Relaxed crystal structures

CoSnO3 (R-3), relaxed in r2SCAN:
{"group": "R-3", "cell": {"a": 5.297, "c": 14.005}, "sites": [["Co", "6c", 0, 0, 0.3597], ["Sn", "6c", 0, 0, 0.1477], ["O", "18f", 0.3038, 0.006, 0.2487]]}

CuSnO3 (P-1), relaxed in r2SCAN:
{"group": "P-1", "cell": {"a": 5.366, "b": 6.077, "c": 5.741, "alpha": 51.02, "beta": 57.3, "gamma": 57.75}, "sites": [["Cu", "2i", 0.3452, 0.3536, 0.3577], ["Sn", "2i", 0.1543, 0.1545, 0.143], ["O", "2i", 0.5768, 0.8942, 0.2444], ["O", "2i", 0.2617, 0.5424, 0.9517], ["O", "2i", 0.9968, 0.2095, 0.535]]}

Sn3Ge2O10 (P42/mnm), relaxed in r2SCAN:
{"group": "P4_2/mnm", "cell": {"a": 4.62, "c": 15.387}, "sites": [["Sn", "2a", 0, 0, 0], ["Ge", "4e", 0, 0, 0.2026], ["Sn", "4e", 0, 0, 0.394], ["O", "4f", 0.308, 0.308, 0], ["O", "8j", 0.2998, 0.2998, 0.2077], ["O", "8j", 0.3133, 0.3133, 0.3917]]}

Sn3Ge2O10 (P21/c), relaxed in r2SCAN:
{"group": "P2_1/c", "cell": {"a": 12.722, "b": 4.602, "c": 5.576, "beta": 97.5}, "sites": [["Sn", "2a", 0, 0, 0], ["Ge", "4e", 0.1983, -0.0051, 0.734], ["Sn", "4e", 0.3938, 0.0076, 0.1322], ["O", "4e", 0.0704, 0.189, 0.7309], ["O", "4e", 0.2584, 0.2476, 0.0272], ["O", "4e", 0.4712, 0.2392, 0.8895], ["O", "4e", 0.6764, 0.2038, 0.1785], ["O", "4e", 0.8614, 0.2343, 0.0054]]}
